Relaxed structures from a DFT study of these cases:
- Si on Ga's site with added H near the interface of amorphous HfO2 on amorphous InGaZnO4
- Si on Ga's site near the interface of amorphous HfO2 on amorphous InGaZnO4

They can include metastable forms and reference structures, such as a clean host or a free molecule. Learned potentials proposed many of the starting structures, and made any amorphous part.

A periodic cell (Ga19HHf40In20O160SiZn20, charge +2), relaxed in r2SCAN:
261
Lattice="11 0 0 0 11 0 0 0 26.3517" pbc="T T T"
O 7.842 1.062 0.082
O 6.005 8.431 0.129
In 1.677 9.361 0.242
O 4.343 5.722 0.419
O 5.145 0.119 0.486
Ga 0.85 4.349 0.731
O 3.391 8.303 0.656
In 9.505 2.171 0.885
O 10.368 5.622 0.872
Zn 5.184 2.047 1.001
O 0.175 7.978 1.151
Zn 6.918 7.51 1.602
O 7.601 9.796 1.56
O 7.145 5.456 1.658
In 4.815 9.588 1.83
In 1.862 1.075 1.915
In 9.659 9.528 1.886
O 0.705 10.318 1.887
O 0.71 2.851 1.992
O 1.805 5.364 2.046
Zn 7.22 0.607 2.114
In 3.582 6.633 2.135
Ga 8.97 5.531 2.191
O 3.626 2.209 2.252
O 6.553 2.442 2.38
O 8.716 7.449 2.35
Ga 0.624 6.801 2.521
O 9.202 3.704 2.599
O 9.181 0.943 2.712
Zn 6.128 4.243 2.816
O 5.278 7.751 2.801
O 3.183 10.493 2.835
Zn 2.965 3.843 2.973
O 1.983 7.841 3.169
O 4.529 4.97 3.539
O 5.816 10.859 3.471
Ga 1.632 9.645 3.585
Zn 4.214 0.978 3.737
O 10.423 5.945 3.663
Zn 8.137 2.498 3.792
In 0.072 3.863 3.777
O 10.223 9.274 3.963
O 1.183 0.61 4.129
In 10.142 0.358 4.602
O 7.574 5.899 4.582
In 9.008 7.573 4.551
O 1.962 3.959 4.659
In 5.671 6.981 4.709
Ga 6.741 10.269 4.925
O 6.839 3.136 5.115
O 7.123 8.519 5.054
O 10.118 2.663 5.17
O 3.586 6.729 5.152
O 8.138 0.495 5.307
O 3.728 1.729 5.471
O 2.071 9.454 5.454
In 3.562 4.711 5.721
Ga 7.221 4.714 5.945
In 1.987 0.583 6.111
Zn 5.472 2.067 6.055
Ga 2.929 8.022 6.212
O 5.55 5.415 6.429
O 9.825 7.516 6.517
O 10.901 10.742 6.545
O 5.92 10.989 6.461
Zn 0.276 8.821 6.796
Ga 10.606 3.087 6.889
O 4.64 8.411 6.923
Ga 7.783 0.931 7.082
O 8.318 4.862 7.434
O 0.979 1.943 7.527
O 0.063 4.779 7.468
O 1.719 7.531 7.495
Ga 9.722 6.085 7.617
Ga 4.769 10.098 7.585
O 6.527 2.199 7.712
O 9.22 2.156 7.771
O 3.145 4.41 7.843
Zn 5.459 6.847 7.772
O 3.042 10.705 7.837
Zn 1.67 5.744 8.221
O 8.419 10.662 8.257
In 10.421 0.468 8.501
Zn 2.192 2.837 8.668
O 7.114 7.247 8.709
O 0.484 9.571 8.904
In 7.849 3.39 8.951
O 5.582 10.369 9.242
Zn 5.616 1.353 9.291
In 7.553 9.137 9.26
O 4.056 2.479 9.431
O 4.477 6.322 9.392
O 10.181 6.678 9.395
Ga 2.273 9.932 9.352
Ga 4.351 4.404 9.515
O 6.212 4.427 9.995
Ga 10.806 8.334 10.117
O 3.714 8.92 10.084
O 2.063 5.754 10.163
O 7.122 1.869 10.377
O 10.051 1.004 10.497
O 1.469 2.899 10.513
O 2.102 0.188 10.621
In 6.36 6.537 10.581
O 8.94 3.927 10.663
Ga 3.154 7.164 10.653
O 9.176 9.057 10.681
Ga 9.594 5.645 10.842
O 6.318 8.809 11.032
Si 4.926 9.702 10.992
O 1.387 8.178 11.109
In 3.174 1.841 11.281
O 5.023 0.39 11.36
In 8.284 0.524 11.424
O 3.703 4.089 11.506
Ga 1.707 4.459 11.452
Zn 0.488 0.324 11.581
O 8.175 6.455 11.649
Zn 6.923 3.313 11.746
O 10.969 5.05 11.915
O 4.593 6.783 11.944
H 4.892 0.427 12.325
In 9.942 3.099 12.422
O 4.356 9.419 12.565
O 10.879 9.806 12.694
Ga 4.468 5.157 12.79
In 8.794 8.543 12.775
O 8.12 2.105 12.924
Ga 1.022 8.318 12.998
O 0.199 1.595 13.121
O 6.176 4.468 13.088
O 7.92 10.489 13.144
O 3.161 1.118 13.261
O 10.457 7.312 13.344
O 1.644 3.948 13.358
O 2.023 6.702 13.411
Zn 5.584 8.168 13.383
Zn 7.775 5.771 13.626
O 7.303 7.634 13.835
O 9.467 4.538 13.944
Hf 0.308 5.583 14.089
Zn 3.426 10.249 14.129
Zn 10.687 10.908 14.186
Hf 1.85 2.215 14.363
O 4.197 5.458 14.588
O 1.908 8.931 14.628
Hf 7.712 0.969 14.752
O 5.954 2.268 15.116
Hf 2.986 7.11 15.21
O 4.7 8.186 15.152
Hf 5.58 4.21 15.394
O 9.33 0.044 15.488
O 7.267 5.205 15.531
O 1.039 0.38 15.564
O 3.303 2.77 15.747
O 8.799 2.454 15.762
O 0.573 2.892 15.759
O 1.698 5.559 15.811
O 10.249 6.043 15.819
O 6.409 10.859 15.833
O 3.817 10.638 15.989
Hf 9.071 4.421 16.148
Hf 4.757 1.286 16.517
Hf 10.402 1.413 16.731
Hf 5.709 9.112 16.692
Hf 1.203 9.688 16.765
O 7.393 8.104 16.947
O 2.287 7.842 17.033
O 10.711 8.246 17.126
Hf 1.913 3.453 17.338
O 5.399 4.358 17.335
Hf 0.556 6.394 17.396
O 10.815 4.259 17.555
O 4.946 7.444 17.821
O 10.551 10.643 17.82
O 8.223 4.737 17.924
O 5.938 1.531 18.084
Hf 8.96 8.788 18.13
O 3.505 2.337 18.235
Hf 6.654 6.197 18.155
O 2.319 10.267 18.245
O 1.061 1.907 18.263
O 9.345 1.989 18.349
O 2.067 5.192 18.501
O 5.122 9.945 18.523
O 7.969 10.451 18.611
Hf 3.521 8.525 19.002
Hf 5.228 3.273 19.173
O 8.058 7.245 19.204
Hf 9.784 3.831 19.281
O 10.549 6.117 19.253
Hf 2.558 0.866 19.609
O 1.633 7.814 19.649
Hf 9.611 0.432 19.661
O 5.762 5.389 19.702
Hf 6.296 0.262 19.777
O 9.95 8.953 19.954
O 6.832 2.587 20.207
O 4.546 1.298 20.346
Hf 1.347 5.798 20.34
O 0.509 0.217 20.531
O 8.588 4.828 20.504
O 0.426 4.026 20.625
O 4.231 7.649 20.65
O 2.965 9.982 20.572
O 9.67 2.244 20.779
O 4.141 3.86 20.779
Hf 9.221 6.727 20.884
O 8.069 0.215 20.971
Hf 0.757 9.166 21.015
O 2.248 2.024 21.295
O 5.958 9.934 21.457
Hf 4.637 5.757 21.589
O 0.126 7.029 21.707
Hf 7.547 3.594 21.781
Hf 0.369 2.26 21.86
O 7.902 7.847 21.881
O 2.509 5.955 21.953
Hf 4.142 9.258 22.244
Hf 4.102 2.36 22.301
O 6.472 5.238 22.279
Hf 7.863 9.8 22.42
O 10.058 9.593 22.546
O 2.041 8.713 22.569
O 3.997 0.259 22.828
O 8.907 5.597 22.841
O 6.133 2.459 22.89
O 5.045 7.417 23.082
O 4.108 4.314 23.195
O 8.695 2.887 23.298
O 0.588 0.835 23.435
Hf 1.502 6.981 23.427
O 0.39 3.426 23.499
Hf 7.228 6.734 23.559
O 8.483 0.113 24.038
O 7.213 8.769 24.134
O 3.225 2.149 24.28
Hf 9.665 4.433 24.358
Hf 10.377 10.437 24.368
O 3.923 9.298 24.493
O 6.088 0.316 24.577
Hf 7.274 2.007 24.592
O 0.066 6.047 24.57
O 2.921 6.367 24.685
Hf 4.093 0.269 24.863
O 5.861 5.868 24.877
O 0.587 8.653 24.886
Hf 1.172 2.087 24.991
Hf 3.961 4.363 25.161
O 8.48 6.361 25.245
Hf 4.549 7.452 25.288
O 8.21 3.616 25.636
O 5.526 3.084 25.733
Hf 7.248 10.038 25.805
O 10.768 0.819 25.912
O 10.723 3.357 25.921
Hf 10.143 7.29 25.859
O 9.274 9.257 25.921
O 2.232 3.707 26.019
O 2.353 0.421 26.126
Zn 6.81 4.837 26.218

A periodic cell (Ga19HHf40In20O160SiZn20, charge +2), relaxed in r2SCAN:
261
Lattice="11 0 0 0 11 0 0 0 26.3517" pbc="T T T"
O 7.827 1.036 0.065
O 6.01 8.392 0.101
In 1.687 9.325 0.248
O 4.368 5.697 0.411
O 5.166 0.069 0.465
Ga 0.829 4.333 0.742
O 3.406 8.273 0.658
In 9.468 2.155 0.895
O 10.34 5.593 0.898
Zn 5.206 2.007 0.975
O 0.187 7.958 1.142
O 7.604 9.762 1.541
Zn 6.97 7.491 1.558
O 7.157 5.419 1.68
In 4.84 9.548 1.82
In 1.873 1.042 1.92
In 9.677 9.53 1.883
O 0.728 10.291 1.887
O 0.766 2.849 2.022
O 1.828 5.371 1.991
Zn 7.223 0.555 2.108
O 3.656 2.158 2.216
In 3.62 6.603 2.15
O 6.599 2.391 2.325
Ga 8.966 5.506 2.268
O 8.756 7.445 2.329
Ga 0.651 6.779 2.501
O 9.207 0.884 2.703
O 9.231 3.665 2.65
Zn 6.158 4.168 2.838
O 5.347 7.721 2.758
O 3.214 10.448 2.821
Zn 2.943 3.791 2.892
O 2.007 7.812 3.165
O 4.527 4.918 3.477
O 5.856 10.812 3.493
Ga 1.675 9.606 3.607
Zn 4.249 0.931 3.705
O 10.47 5.934 3.672
Zn 8.163 2.409 3.788
In 0.103 3.84 3.823
O 10.295 9.264 3.954
O 1.235 0.564 4.135
O 7.734 5.887 4.494
In 10.193 0.341 4.618
O 2.015 3.99 4.597
In 5.836 7.007 4.648
In 9.122 7.577 4.552
Ga 6.819 10.28 4.941
O 6.817 3.167 4.989
O 3.762 6.834 5.075
O 7.242 8.535 5.075
O 10.229 2.577 5.213
O 8.192 0.524 5.329
O 3.789 1.667 5.421
O 2.151 9.415 5.484
In 3.667 4.789 5.564
Ga 7.336 4.692 5.852
Zn 5.486 2.122 6.033
In 2.051 0.597 6.109
Ga 3.103 8.025 6.249
O 5.719 5.493 6.298
O 6.04 0.001 6.506
O 10.973 10.656 6.523
O 9.879 7.534 6.553
Zn 0.462 8.734 6.75
Ga 10.643 3.01 6.959
O 4.793 8.463 7.003
Ga 7.777 0.912 7.142
O 8.485 4.688 7.29
O 0.128 4.727 7.386
O 1.848 7.396 7.43
O 1.035 1.881 7.645
O 3.323 4.402 7.578
Ga 9.778 6.026 7.57
Ga 4.879 10.166 7.627
O 6.519 2.262 7.674
Zn 5.726 6.866 7.685
O 9.237 2.057 7.793
O 3.153 10.77 7.769
Zn 1.775 5.55 8.053
O 8.41 10.576 8.299
In 10.468 0.328 8.433
O 7.48 6.87 8.563
O 0.744 9.53 8.897
In 7.899 3.431 8.958
In 8.096 8.721 9.024
Zn 2.057 2.231 9.208
Ga 4.237 4.505 9.241
O 4.642 6.372 9.212
Zn 5.522 1.629 9.315
O 10.409 6.631 9.285
Ga 2.475 10.037 9.339
O 5.412 10.67 9.385
O 3.954 2.665 9.662
O 3.8 8.849 9.944
O 6.156 4.358 10.008
O 2.469 5.354 10.03
Ga 0.147 8.223 10.069
O 7.182 1.883 10.236
O 10.261 0.883 10.38
O 6.493 8.6 10.443
O 2.376 0.45 10.452
O 9.258 3.91 10.491
Ga 3.268 7.051 10.482
In 6.42 6.411 10.575
O 9.502 8.903 10.572
Si 5.178 9.551 10.61
Ga 9.752 5.651 10.731
O 1.454 2.75 10.999
O 1.62 7.877 11.104
In 8.431 0.64 11.223
O 8.308 6.426 11.546
Zn 0.752 0.548 11.572
Ga 1.765 4.453 11.613
In 3.412 1.926 11.729
Zn 6.605 3.211 11.788
O 4.616 6.818 11.791
O 0.121 5.296 11.903
O 4.982 9.982 12.117
O 5.364 1.79 12.35
O 3.483 4.101 12.259
In 9.955 3.245 12.465
In 8.886 8.414 12.564
O 0.419 9.882 12.571
O 8.109 2.162 12.789
O 8.226 10.447 12.85
Ga 4.399 5.483 13
O 10.887 1.512 13.147
O 6.192 4.673 13.125
Ga 1.242 8.307 13.058
H 5.263 1.875 13.322
O 10.571 7.481 13.419
O 2.753 0.919 13.495
O 1.141 3.876 13.594
Zn 7.793 5.876 13.645
O 2.187 6.737 13.58
O 7.297 7.724 13.639
Zn 5.969 9.078 13.55
Zn 10.441 10.709 13.946
O 9.395 4.654 13.952
Hf 0.368 5.712 14.167
Zn 3.34 10.301 14.438
Hf 7.559 0.939 14.456
Hf 1.425 2.086 14.49
O 4.491 8.615 14.814
O 4.371 5.634 14.853
O 1.845 8.947 14.914
O 5.752 2.188 14.955
O 6.447 10.421 15.098
Hf 5.786 4.238 15.245
O 9.129 10.957 15.3
O 0.75 0.368 15.629
Hf 3.125 7.223 15.562
O 8.415 2.381 15.7
O 7.344 5.316 15.748
O 2.801 2.706 15.86
O 0.031 2.855 15.861
O 1.674 5.666 15.898
O 10.209 6.021 15.855
Hf 9.233 4.26 16.123
O 4.033 10.842 16.217
Hf 10.002 1.239 16.605
Hf 4.523 1.691 16.598
Hf 5.551 9.282 16.617
Hf 0.978 9.668 16.816
O 7.203 8.119 17.035
O 5.228 3.849 17.069
O 10.498 8.232 17.144
O 4.474 7.62 17.22
O 2.034 7.875 17.246
Hf 1.739 3.463 17.487
Hf 0.46 6.429 17.455
O 10.835 4.353 17.635
O 10.354 10.623 17.83
O 8.347 4.654 17.913
Hf 6.96 6.12 17.926
O 5.803 1.411 18.062
Hf 8.828 8.833 18.168
O 2.188 10.325 18.224
O 9.26 2.016 18.318
O 3.4 2.402 18.337
O 0.952 2.016 18.565
O 2.038 5.224 18.59
O 5.097 9.788 18.615
O 7.849 10.525 18.575
Hf 3.364 8.56 18.962
Hf 5.227 3.289 19.151
O 5.773 5.318 19.244
O 8.107 7.176 19.17
Hf 9.808 3.783 19.322
O 10.514 6.126 19.339
Hf 2.476 0.894 19.648
Hf 9.54 0.451 19.682
Hf 6.191 0.203 19.783
O 1.51 7.862 19.755
O 9.831 9.072 19.971
O 6.805 2.585 20.185
O 4.497 1.304 20.375
Hf 1.306 5.833 20.395
O 8.553 4.775 20.489
O 4.144 7.554 20.527
O 0.442 0.23 20.59
O 2.919 9.984 20.562
O 0.376 4.059 20.732
O 9.628 2.231 20.795
O 4.187 3.918 20.772
Hf 9.185 6.649 20.929
O 7.993 0.202 20.973
Hf 0.64 9.189 21.085
O 2.217 2.055 21.344
O 5.903 9.886 21.472
Hf 4.533 5.793 21.625
Hf 7.496 3.579 21.773
O 0.042 7.04 21.787
Hf 0.33 2.252 21.889
O 7.868 7.825 21.86
O 2.449 5.972 22.026
O 6.422 5.278 22.144
Hf 4.069 9.271 22.231
Hf 4.073 2.372 22.296
Hf 7.828 9.776 22.414
O 1.987 8.729 22.59
O 10.018 9.569 22.575
O 3.953 0.247 22.825
O 8.838 5.549 22.847
O 6.092 2.474 22.893
O 4.968 7.406 23.053
O 4.058 4.323 23.2
O 8.651 2.871 23.303
O 0.559 0.813 23.457
O 0.346 3.397 23.542
Hf 7.183 6.715 23.536
Hf 1.442 7.009 23.488
O 8.454 0.079 24.04
O 7.17 8.738 24.114
O 3.208 2.138 24.282
Hf 9.629 4.399 24.381
Hf 10.343 10.418 24.4
O 6.065 0.304 24.549
O 3.892 9.284 24.492
Hf 7.235 2.003 24.599
O 0.011 6.023 24.594
O 2.875 6.37 24.725
O 5.824 5.832 24.826
Hf 4.073 0.257 24.856
O 0.558 8.623 24.904
Hf 1.152 2.061 25.013
Hf 3.938 4.343 25.169
O 8.427 6.343 25.247
Hf 4.524 7.436 25.284
O 5.51 3.056 25.711
O 8.18 3.6 25.655
Hf 7.222 10.021 25.788
O 10.747 0.791 25.937
Hf 10.095 7.256 25.894
O 9.248 9.23 25.917
O 10.694 3.327 25.952
O 2.207 3.689 26.017
O 2.345 0.398 26.124
Zn 6.797 4.867 26.222

A periodic cell (Ga19HHf40In20O160SiZn20, charge +2), relaxed in r2SCAN:
261
Lattice="11 0 0 0 11 0 0 0 26.3517" pbc="T T T"
O 7.801 1.029 0.059
O 6.001 8.378 0.115
In 1.69 9.311 0.228
O 5.147 0.064 0.448
O 4.356 5.696 0.423
Ga 0.833 4.332 0.73
O 3.401 8.261 0.666
In 9.447 2.169 0.886
O 10.33 5.581 0.884
Zn 5.209 2 0.998
O 0.196 7.949 1.122
O 7.598 9.755 1.537
Zn 6.975 7.533 1.613
O 7.162 5.442 1.715
In 4.82 9.551 1.819
In 1.875 1.033 1.914
In 9.682 9.565 1.866
O 0.736 10.287 1.855
O 0.779 2.853 2.011
O 1.826 5.369 1.984
Zn 7.24 0.571 2.079
O 3.652 2.145 2.214
In 3.632 6.592 2.19
O 6.614 2.407 2.343
Ga 8.977 5.508 2.265
O 8.784 7.458 2.318
Ga 0.655 6.779 2.485
O 9.24 0.848 2.64
O 9.219 3.656 2.663
O 5.345 7.736 2.796
O 3.202 10.435 2.839
Zn 2.922 3.773 2.888
Zn 6.175 4.188 2.875
O 1.998 7.811 3.163
O 5.843 10.842 3.416
O 4.506 4.879 3.461
O 10.465 5.929 3.646
Ga 1.632 9.6 3.597
Zn 4.231 0.929 3.72
Zn 8.138 2.424 3.83
In 0.11 3.852 3.8
O 10.35 9.287 3.931
O 1.256 0.573 4.118
In 9.151 7.601 4.532
In 10.218 0.37 4.591
O 2.009 3.999 4.609
O 7.716 5.959 4.555
In 5.834 7.125 4.736
Ga 6.85 10.349 4.843
O 6.795 3.247 5.034
O 3.729 6.809 5.029
O 7.301 8.621 5.004
O 8.197 0.64 5.226
O 10.261 2.59 5.193
O 3.778 1.696 5.427
In 3.707 4.763 5.533
O 2.112 9.396 5.487
Ga 7.316 4.771 5.912
In 2.071 0.583 6.108
Zn 5.478 2.138 6.078
Ga 3.076 8.003 6.207
O 5.689 5.564 6.342
O 6.02 0.062 6.352
O 10.017 7.502 6.462
O 0.012 10.707 6.502
Zn 0.476 8.775 6.766
Ga 10.718 3.011 6.925
O 4.797 8.46 6.862
Ga 7.786 0.933 7.078
O 0.111 4.742 7.371
O 8.392 4.861 7.417
O 1.944 7.418 7.537
Ga 4.947 10.16 7.536
O 1.085 1.894 7.633
O 3.382 4.398 7.572
Ga 9.805 6.083 7.562
O 9.28 2.106 7.735
O 6.547 2.233 7.703
Zn 5.582 6.904 7.751
O 3.204 10.719 7.786
Zn 1.792 5.509 7.961
O 8.497 10.557 8.09
In 10.456 0.352 8.416
O 7.294 7.251 8.607
In 7.964 3.362 8.943
O 0.735 9.577 8.912
O 5.781 10.462 9.131
Zn 2.145 2.211 9.165
Ga 4.322 4.417 9.227
O 10.328 6.71 9.288
In 7.513 9.184 9.258
Zn 5.628 1.388 9.437
O 4.615 6.305 9.374
Ga 2.516 10.027 9.359
O 4.049 2.589 9.604
O 2.29 5.333 9.946
O 6.227 4.311 9.98
Ga 10.925 8.364 10.051
O 7.342 1.823 10.245
O 3.719 8.807 10.15
Ga 2.979 7.004 10.318
O 10.281 0.908 10.385
In 6.642 6.325 10.409
O 2.387 0.443 10.455
O 9.292 3.928 10.484
O 9.267 9.068 10.588
Ga 9.83 5.658 10.726
O 1.508 2.755 10.957
O 6.325 8.402 10.961
O 1.397 7.859 11.081
In 8.525 0.575 11.34
Si 4.797 8.673 11.434
Zn 0.776 0.541 11.561
Ga 1.772 4.448 11.595
O 8.385 6.402 11.581
In 3.396 1.981 11.699
Zn 6.616 3.091 11.807
O 5.362 1.479 11.903
O 0.126 5.245 11.945
O 4.259 7.128 11.89
O 3.608 4.237 12.009
H 5.396 0.586 12.29
In 9.934 3.234 12.429
In 8.882 8.425 12.601
O 4.723 9.775 12.59
O 0.317 9.873 12.564
O 8.096 2.145 12.857
Ga 4.435 5.558 12.939
O 8.01 10.423 12.94
O 6.171 4.684 13.023
O 10.935 1.553 13.123
Ga 1.181 8.294 13.053
O 2.794 0.95 13.448
O 1.355 3.909 13.547
O 10.551 7.445 13.451
Zn 7.838 5.816 13.622
O 2.143 6.746 13.63
O 7.386 7.662 13.746
Zn 6.199 9.099 13.9
O 9.447 4.606 13.957
Zn 10.587 10.763 14.043
Hf 0.395 5.666 14.184
Zn 3.446 10.254 14.33
Hf 1.504 2.124 14.46
Hf 7.609 0.973 14.583
O 4.354 5.637 14.78
O 1.904 8.972 14.862
O 5.814 2.205 14.995
O 4.602 8.512 14.998
Hf 5.751 4.234 15.242
O 9.242 0.033 15.333
O 6.532 10.456 15.326
O 0.833 0.389 15.627
Hf 3.124 7.217 15.564
O 7.349 5.27 15.665
O 8.505 2.397 15.78
O 2.888 2.756 15.814
O 0.125 2.926 15.803
O 10.233 6.027 15.856
O 1.693 5.582 15.952
Hf 9.208 4.298 16.13
O 4.026 10.833 16.16
Hf 4.533 1.659 16.57
Hf 10.144 1.315 16.686
Hf 5.533 9.264 16.758
Hf 0.973 9.664 16.8
O 5.268 3.954 17.104
O 7.168 8.07 17.067
O 2.008 7.865 17.203
O 10.486 8.226 17.157
Hf 1.745 3.504 17.408
O 4.458 7.565 17.372
Hf 0.449 6.421 17.477
O 10.792 4.325 17.65
O 10.348 10.616 17.834
O 8.281 4.678 17.912
Hf 6.862 6.112 17.989
O 5.779 1.417 18.062
Hf 8.81 8.803 18.185
O 2.185 10.288 18.205
O 0.939 1.921 18.323
O 3.377 2.426 18.305
O 9.243 2.003 18.36
O 2.006 5.223 18.602
O 7.804 10.482 18.599
O 5.03 9.808 18.682
Hf 3.321 8.527 18.991
Hf 5.176 3.281 19.158
O 8.047 7.163 19.201
Hf 9.745 3.794 19.336
O 10.468 6.109 19.344
O 5.71 5.335 19.372
Hf 2.433 0.88 19.607
Hf 9.494 0.431 19.69
O 1.471 7.832 19.737
Hf 6.165 0.224 19.819
O 9.81 9.047 19.974
O 6.755 2.549 20.186
O 4.441 1.291 20.353
Hf 1.266 5.804 20.41
O 0.405 0.239 20.55
O 8.496 4.774 20.505
O 4.117 7.587 20.581
O 2.834 9.984 20.571
O 0.346 4.02 20.694
O 9.573 2.23 20.822
O 4.133 3.89 20.779
Hf 9.154 6.647 20.95
O 7.962 0.202 20.993
Hf 0.63 9.187 21.085
O 2.17 2.043 21.299
O 5.876 9.894 21.488
Hf 4.532 5.77 21.605
Hf 7.46 3.541 21.78
O 0.026 7.022 21.786
Hf 0.293 2.229 21.888
O 7.836 7.823 21.87
O 2.435 5.954 22.015
O 6.404 5.244 22.174
Hf 4.042 9.246 22.236
Hf 4.025 2.354 22.293
Hf 7.796 9.773 22.433
O 1.965 8.708 22.589
O 10.007 9.57 22.558
O 3.92 0.231 22.816
O 6.048 2.444 22.88
O 8.83 5.561 22.855
O 4.965 7.386 23.061
O 4.043 4.312 23.199
O 8.591 2.881 23.337
O 0.545 0.801 23.441
O 0.306 3.387 23.528
Hf 7.157 6.701 23.542
Hf 1.43 6.988 23.491
O 8.439 0.055 24.043
O 7.151 8.719 24.127
O 3.175 2.122 24.261
Hf 9.6 4.399 24.399
Hf 10.327 10.408 24.395
O 6.051 0.283 24.533
O 3.873 9.271 24.493
Hf 7.174 2.011 24.627
O 10.994 6.014 24.596
O 2.866 6.361 24.725
Hf 4.055 0.249 24.848
O 5.808 5.809 24.842
O 0.543 8.611 24.892
Hf 1.133 2.053 25.003
Hf 3.941 4.341 25.171
O 8.408 6.316 25.259
Hf 4.513 7.426 25.304
O 5.485 3.012 25.697
O 8.165 3.592 25.7
Hf 7.204 10.01 25.789
O 10.724 0.79 25.917
O 10.689 3.325 25.946
Hf 10.082 7.254 25.897
O 9.237 9.221 25.913
O 2.201 3.683 25.998
O 2.328 0.394 26.108
Zn 6.832 4.924 26.245
